Relaxed surfaces of Ni9InMn3Cd8 (Pm)

Miller indices refer to the conventional cell with roughly a = 10.8 Å, b = 3.0 Å, c = 10.8 Å, beta = 90.2°. A slab's termination, or an adsorbate's site, needn't be the most stable one. Unless it was free, the lattice is the bulk crystal's, which may come from another functional.

A (212) slab (40 Cd, 5 In, 15 Mn and 45 Ni atoms, net moment 74.6 μB), relaxed in r2SCAN with the first 37 atoms held:
105
Lattice="12.392 0 0 -2.9856 11.991 0 0 0 25.6744" pbc="T T F"
Ni 1.739 5.342 10.74
Ni 8.815 6.523 10.712
Mn 6.329 6.891 10.905
Ni 3.885 7.27 11.119
Cd 1.288 7.97 11.09
Cd 8.694 9.123 11.273
Ni 5.998 9.285 11.437
Cd 3.393 9.936 11.427
Ni 6.156 0.629 11.888
Cd 5.749 11.942 11.895
Cd 3.503 0.885 12.033
Ni 8.224 2.541 12.227
Cd 10.884 1.891 12.271
Mn 5.753 3.028 12.374
Ni 3.327 3.545 12.534
Cd 0.644 3.828 12.649
Ni 10.468 4.549 12.628
In 7.886 5.084 12.686
Ni 5.253 5.508 12.765
Mn 2.788 5.951 12.936
Cd 10.124 7.211 13.027
Ni 0.333 6.445 13.089
Ni 7.409 7.626 13.061
Mn 4.923 7.994 13.254
Cd -0.118 9.073 13.439
Ni 2.479 8.373 13.468
Cd 7.288 10.225 13.622
Ni 4.592 10.388 13.786
Cd 1.988 11.039 13.776
Cd 7.329 1.054 14.244
Ni 4.751 1.732 14.237
Cd 2.097 1.988 14.382
Cd 9.479 2.994 14.62
Ni 6.818 3.644 14.576
Mn 4.347 4.131 14.723
Ni 1.921 4.647 14.883
Ni 9.062 5.652 14.977
Cd 0.878 0.359 6.935
Cd 3.461 11.012 7.207
Cd 8.538 9.935 7.277
Mn 8.451 1.061 7.608
In 10.653 2.968 7.592
Ni 6.01 10.692 7.617
Ni 10.829 0.426 7.757
Cd 3.378 1.735 7.764
Ni 6.031 1.48 8.026
Ni 0.846 2.593 8.177
Ni 8.043 3.411 8.246
Mn 5.536 3.861 8.225
Cd 0.411 5.142 8.199
Ni 10.134 5.268 8.514
Mn 7.676 5.859 8.515
Ni 2.959 4.215 8.601
Cd 9.863 7.786 8.552
Cd 2.72 6.792 8.687
Ni 5.265 6.228 8.883
Cd 4.751 8.835 8.958
Ni 7.315 8.274 9.124
Ni 4.653 11.548 9.523
Cd 1.927 11.797 9.666
Ni 9.652 1.458 9.793
Cd 7.284 10.894 9.787
Cd -0.064 0.836 9.919
Mn 7.179 1.956 10.052
Ni 4.727 2.464 10.157
Ni -0.503 3.475 10.197
Cd 2.048 2.645 10.43
In 9.322 3.929 10.399
Ni 6.657 4.436 10.397
Mn 4.196 4.851 10.609
Cd -0.884 6.149 10.641
Cd -0.761 4.878 15.021
In 6.459 6.204 15.042
Ni 3.874 6.592 15.127
Mn 1.4 7.084 15.233
Cd 8.681 8.371 15.229
Ni -1.085 7.523 15.487
Ni 5.958 8.68 15.466
Mn 3.498 9.055 15.563
Cd -1.588 10.162 15.768
Cd 3.45 0.129 15.865
Ni 1.068 9.488 15.867
Cd 5.842 11.281 16.002
Ni 3.097 11.436 16.154
Ni 3.449 2.767 16.565
Cd 6.003 2.14 16.74
Ni 5.395 4.683 16.816
Cd 7.996 4.237 17.018
Ni 0.592 5.847 17.042
Cd 0.89 3.282 17.057
Mn 3.003 5.207 17.078
Ni 7.811 6.831 17.149
Ni 2.543 7.643 17.313
Cd 10.346 5.926 17.492
Ni 9.848 8.438 17.485
Ni 4.674 9.559 17.568
Mn 0.015 8.132 17.688
In 5.128 7.071 17.765
Cd 7.356 9.352 17.869
Ni -0.08 10.594 17.896
Ni 4.713 0.296 18.062
Mn 2.264 9.93 18.064
Cd 2.18 1.099 18.37
Cd 4.276 11.961 18.489
Cd -2.485 10.618 18.806

A (111) slab (32 Cd, 4 In, 12 Mn and 36 Ni atoms, net moment 60.5 μB), relaxed in r2SCAN with the first 32 atoms held:
84
Lattice="11.2887 0 0 -0.9628 11.209 0 0 0 25.4088" pbc="T T F"
Mn 9.648 3.795 10.747
Ni 10.379 10.38 10.833
Cd 0.955 5.776 10.963
Ni 2.517 0.933 11.068
Ni 4.995 2.573 11.339
Cd 5.582 9.066 11.409
Ni 7.351 4.266 11.562
Mn 8.053 10.971 11.609
Ni 9.671 6.058 11.749
In 0.069 1.595 11.792
Cd 2.526 3.484 11.992
Cd 4.886 5.106 12.234
Ni 6.738 0.377 12.392
Cd 7.197 6.847 12.432
Ni 8.853 2.145 12.528
Ni -0.069 4.04 12.702
Cd 9.782 8.588 12.707
Cd 0.854 10.293 12.928
Cd 4.178 0.786 13.15
Mn 6.532 2.688 13.318
Ni 7.338 9.401 13.392
Mn 8.876 4.506 13.505
Ni 9.608 11.091 13.592
Cd 0.184 6.486 13.721
Ni 1.745 1.644 13.827
Ni 4.224 3.283 14.098
Cd 4.811 9.777 14.168
Ni 6.579 4.977 14.32
Mn 8.244 0.473 14.367
Ni 8.899 6.769 14.507
In 10.586 2.305 14.55
Cd 1.754 4.195 14.751
Cd 2.074 9.404 7.1
Cd 0.101 7.24 7.292
Cd 4.631 10.648 7.667
Mn 7.937 1.373 7.902
Cd 1.466 4.876 8.045
Mn 10.289 3.196 8.056
Ni 9.104 8.031 8.302
Cd 6.579 8.597 8.377
Ni -0.155 9.637 8.369
Ni 3.263 0.243 8.644
In 0.798 0.936 8.757
Ni 5.672 1.77 8.839
Mn 8.824 10.375 8.831
Ni 8.084 3.567 8.937
Ni 10.345 5.442 9.045
Cd 3.231 2.812 9.114
Cd 5.629 4.322 9.384
Cd 7.858 6.138 9.565
Ni 6.516 10.921 9.647
Ni 9.625 1.478 9.766
Ni 0.672 3.278 9.938
Cd -0.565 7.864 10.18
Cd 1.717 9.492 10.277
Cd 3.98 11.183 10.544
Mn 7.308 1.982 10.618
Ni 8.138 8.701 10.575
Cd 6.371 7.564 15.104
Ni 5.96 1.086 15.179
Ni 8.112 2.782 15.267
Cd 4.137 5.7 15.378
Ni 10.521 4.705 15.493
Cd 9.011 9.263 15.608
Cd -0.035 10.977 15.779
Cd 3.368 1.129 15.965
Mn 5.801 3.449 16.015
Mn 8.21 5.053 16.09
Ni 6.617 10.121 16.093
Ni 9.737 0.584 16.251
Ni 1.017 2.309 16.438
Cd -0.495 7.17 16.52
Ni 3.312 3.565 16.694
Ni 6.187 5.777 17.034
Mn 7.513 1.212 17.143
Ni 8.215 7.184 17.052
Cd 4.355 10.575 17.265
Ni 5.202 1.957 17.646
Cd 1.084 4.667 17.626
In 9.927 2.719 17.656
Ni 7.416 3.617 17.831
Ni 9.686 5.251 17.85
Cd 5.923 8.233 17.914
Cd 4.764 4.401 18.613
